Relaxed structures from a DFT study of one K atom on free-standing monolayer 1T-TiS2 with one S vacancy in the upper face

They can include metastable forms and reference structures, such as a clean host or a free molecule. Learned potentials proposed many of the starting structures, and made any amorphous part.

A slab (KS31Ti16, net moment 1 μB), relaxed in r2SCAN+rVV10:
48
Lattice="13.645 0 0 -6.8225 11.8169 0 0 0 17" pbc="T T F"
S 3.598 2.078 6.359
S 10.043 2.079 6.36
S 6.821 7.661 6.36
S -0.001 1.925 6.479
S 6.82 2.007 6.532
S -1.729 4.943 6.517
S 1.725 4.94 6.517
S 5.145 4.907 6.535
S 8.494 4.908 6.533
S -3.408 7.852 6.521
S -0.002 7.879 6.532
S 3.407 7.852 6.518
S -1.682 10.841 6.521
S 1.677 10.842 6.517
S -5.156 10.854 6.479
S 5.154 10.855 6.479
Ti 1.996 1.151 7.569
Ti 11.644 1.154 7.57
Ti 6.822 9.512 7.571
Ti -0.006 3.942 7.851
Ti -1.699 6.901 7.941
Ti 1.686 6.904 7.931
Ti -3.411 9.846 7.86
Ti -0.004 9.838 7.94
Ti 3.405 9.85 7.851
Ti 5.21 0.992 7.962
Ti 8.428 0.992 7.959
Ti 6.823 3.938 8.027
Ti 3.46 4.019 7.96
Ti 10.179 4.021 7.959
Ti 5.072 6.812 7.96
Ti 8.569 6.807 7.963
S 3.284 0.042 9.239
S 10.355 0.041 9.236
S 1.677 2.83 9.234
S 11.965 2.829 9.236
S 5.209 8.949 9.235
S 8.428 8.951 9.24
S 0 5.868 9.326
S -1.744 8.885 9.331
S 1.74 8.883 9.326
S 5.102 2.95 9.385
S 8.536 2.949 9.386
S -3.38 5.929 9.392
S 3.379 5.927 9.387
S 6.819 5.922 9.386
S -0.003 11.779 9.391
K 0.016 0.009 10.641

A slab (KS31Ti16, net moment 1 μB), relaxed in r2SCAN+rVV10:
48
Lattice="13.645 0 0 -6.8225 11.8169 0 0 0 17" pbc="T T F"
K 12.016 0.941 5.879
S 3.548 2.055 8.123
S 6.817 7.717 8.123
S 6.827 1.992 8.236
S 10.104 2.045 8.158
S 5.131 4.916 8.243
S 8.511 4.91 8.236
S -3.401 7.865 8.24
S -1.689 10.83 8.24
S -0.019 1.913 8.345
S -1.702 4.927 8.263
S 1.7 4.934 8.267
S 0.002 7.878 8.25
S 3.401 7.879 8.267
S 1.705 10.829 8.263
S -5.171 10.864 8.282
S 5.157 10.877 8.345
Ti 2.008 1.142 9.437
Ti 6.838 9.508 9.438
Ti 11.634 1.162 9.538
Ti -3.426 9.857 9.636
Ti 5.219 0.984 9.675
Ti 8.417 0.973 9.702
Ti 6.824 3.939 9.719
Ti 0 3.962 9.701
Ti 3.456 4.02 9.689
Ti 10.189 4.041 9.702
Ti 5.069 6.814 9.689
Ti 8.58 6.806 9.675
Ti -1.706 6.914 9.653
Ti 1.695 6.9 9.659
Ti -0.018 9.838 9.654
Ti 3.393 9.838 9.702
S 3.358 0.033 11.007
S 1.716 2.879 11.016
S 5.188 8.892 11.017
S 8.473 8.893 11.007
S 10.262 0.027 11.065
S 11.931 2.917 11.065
S 5.119 2.954 11.088
S 8.521 2.959 11.091
S -3.382 5.946 11.121
S -0.004 5.91 11.081
S 3.384 5.925 11.119
S 6.824 5.907 11.088
S -1.729 8.876 11.06
S 1.703 8.866 11.081
S -0.017 11.774 11.121

A slab (KS31Ti16, net moment 1 μB), relaxed in r2SCAN+rVV10:
48
Lattice="13.645 0 0 -6.8225 11.8169 0 0 0 17" pbc="T T F"
K 3.43 11.646 5.904
S 3.55 2.048 8.086
S 10.093 2.056 8.093
S 6.821 7.717 8.083
S 6.824 1.985 8.2
S -1.705 4.936 8.215
S 1.706 4.939 8.22
S 5.133 4.915 8.197
S 8.506 4.912 8.188
S -3.397 7.869 8.213
S 0.001 7.882 8.233
S 3.4 7.887 8.234
S -1.687 10.82 8.227
S -0.011 1.905 8.271
S 1.683 10.812 8.251
S -5.167 10.856 8.253
S 5.173 10.866 8.3
Ti 1.996 1.145 9.392
Ti 11.65 1.169 9.435
Ti 6.849 9.504 9.402
Ti 5.211 0.985 9.648
Ti 0.002 3.918 9.622
Ti 3.456 4.018 9.642
Ti 10.191 4.043 9.643
Ti 5.07 6.811 9.644
Ti 8.583 6.805 9.631
Ti -1.701 6.893 9.623
Ti 1.683 6.885 9.637
Ti -3.437 9.859 9.613
Ti 8.419 0.988 9.676
Ti 6.823 3.943 9.675
Ti -0.043 9.823 9.672
Ti 3.417 9.83 9.694
S 3.347 0.039 10.976
S 10.285 0.045 11.001
S 1.715 2.883 10.972
S 11.93 2.905 10.993
S 5.119 2.959 11.048
S 8.525 2.966 11.049
S -0.002 5.888 11.037
S 6.823 5.904 11.045
S -1.739 8.865 11.047
S 5.196 8.884 10.988
S 8.473 8.882 10.981
S -3.384 5.933 11.08
S 3.389 5.918 11.077
S 1.713 8.863 11.059
S -0.012 11.782 11.096

A slab (KS31Ti16, net moment 1 μB), relaxed in r2SCAN+rVV10:
48
Lattice="13.645 0 0 -6.8225 11.8169 0 0 0 17" pbc="T T F"
K 0 0 5.903
S 3.547 2.049 8.106
S 10.092 2.052 8.103
S 6.821 7.719 8.105
S 6.819 1.994 8.211
S -1.706 4.938 8.233
S 1.704 4.934 8.234
S 5.131 4.915 8.214
S 8.506 4.917 8.212
S -3.401 7.874 8.237
S -0.002 7.879 8.23
S 3.4 7.873 8.232
S -1.697 10.826 8.236
S 1.692 10.826 8.232
S -0.002 1.927 8.293
S -5.153 10.853 8.293
S 5.152 10.855 8.292
Ti 2.006 1.157 9.436
Ti 11.632 1.161 9.435
Ti 6.822 9.5 9.436
Ti -1.702 6.897 9.633
Ti 1.695 6.899 9.622
Ti -0.002 9.847 9.632
Ti 5.216 0.984 9.665
Ti 8.423 0.987 9.662
Ti 6.822 3.939 9.689
Ti -0.003 3.962 9.662
Ti 3.458 4.025 9.665
Ti 10.184 4.03 9.66
Ti 5.065 6.809 9.664
Ti 8.579 6.806 9.665
Ti -3.392 9.835 9.67
Ti 3.387 9.839 9.659
S 3.357 0.038 11.003
S 10.281 0.038 10.998
S 1.71 2.893 10.999
S 11.931 2.894 10.999
S 5.17 8.89 10.998
S 8.467 8.89 11.002
S 5.119 2.959 11.066
S 8.521 2.959 11.065
S -3.381 5.926 11.097
S 0 5.904 11.053
S 3.378 5.928 11.092
S 6.82 5.904 11.066
S -1.713 8.866 11.058
S 1.71 8.867 11.051
S -0.002 11.78 11.097

A slab (KS31Ti16, net moment 1 μB), relaxed in r2SCAN+rVV10:
48
Lattice="13.645 0 0 -6.8225 11.8169 0 0 0 17" pbc="T T F"
S 6.82 2.049 5.935
S -3.435 7.906 5.909
S -0.001 7.931 5.948
S 3.428 7.908 5.911
S 6.819 7.93 5.927
S 3.37 1.98 6.023
S 10.271 1.978 6.02
S -1.641 4.936 6.023
S 1.638 4.937 6.028
S 5.098 4.945 5.96
S 8.542 4.944 5.957
S -1.693 10.887 5.953
S 1.69 10.886 5.953
S -5.096 10.963 5.997
S 5.09 10.961 5.998
Ti 5.113 6.896 7.333
Ti 8.529 6.898 7.327
Ti -3.346 9.815 7.336
Ti 3.345 9.817 7.332
Ti -0.004 9.895 7.333
Ti 6.825 9.903 7.262
Ti 5.216 1.038 7.381
Ti 8.421 1.038 7.377
Ti 3.385 3.967 7.39
Ti 6.822 3.983 7.385
Ti 10.259 3.971 7.382
Ti -1.754 7.022 7.35
Ti 1.745 7.018 7.35
Ti 2.01 0.877 7.595
Ti 11.63 0.879 7.593
Ti -0.004 4.315 7.607
S -0.004 0.105 8.7
S -1.66 2.966 8.743
S 1.653 2.966 8.745
S -5.126 8.898 8.743
S 5.118 8.9 8.742
S 6.821 0.018 8.823
S 5.126 3.011 8.797
S 8.515 3.011 8.792
S -3.432 5.968 8.771
S 3.426 5.97 8.773
S 6.82 5.968 8.762
S -1.692 8.917 8.802
S 1.69 8.917 8.798
S -0.001 6.116 8.91
S -3.278 11.777 8.917
S 3.273 11.776 8.915
K 6.818 9.967 11.091

A slab (KS31Ti16, net moment 3 μB), relaxed in r2SCAN+rVV10:
48
Lattice="13.645 0 0 -6.8225 11.8169 0 0 0 17" pbc="T T F"
S 9.91 2 6.197
S 6.82 7.614 6.3
S 5.157 10.802 6.287
S 3.354 7.737 6.415
S 1.555 10.745 6.355
S 6.599 1.963 6.536
S 8.409 4.814 6.498
S -3.465 7.812 6.518
S -0.071 7.791 6.513
S -1.645 4.849 6.621
S -1.855 10.818 6.568
S -5.17 10.88 6.646
S 5.055 4.818 6.66
S 1.662 4.752 6.881
S 3.063 1.989 7.336
Ti 11.355 0.87 7.454
Ti 6.824 9.501 7.485
Ti 3.316 9.774 7.671
Ti 8.336 0.895 7.784
Ti 10.115 3.898 7.846
Ti 8.523 6.707 7.941
Ti 5.096 6.856 7.904
Ti -1.818 6.966 7.949
Ti -0.041 9.732 7.872
Ti -3.616 9.795 7.911
Ti 5.221 0.782 8.01
Ti 1.707 6.995 7.964
Ti 6.779 3.869 8.058
Ti -0.115 4.222 8.247
Ti 3.503 4.283 8.308
S 11.979 2.516 8.948
S 5.177 9.01 9.127
S 3.339 11.741 9.127
S 8.538 2.837 9.304
S 10.206 5.793 9.338
S -1.738 8.787 9.348
S 8.345 8.828 9.257
S 1.704 8.955 9.297
S 6.804 5.883 9.376
S 0.036 11.704 9.37
Ti 2.994 1.803 9.543
S -0.059 6.028 9.535
S 3.471 6.301 9.509
S 5.193 2.817 9.579
S -3.281 11.466 9.782
S 0.821 2.767 10.173
K 6.526 11.423 10.674
S 2.549 3.718 10.803
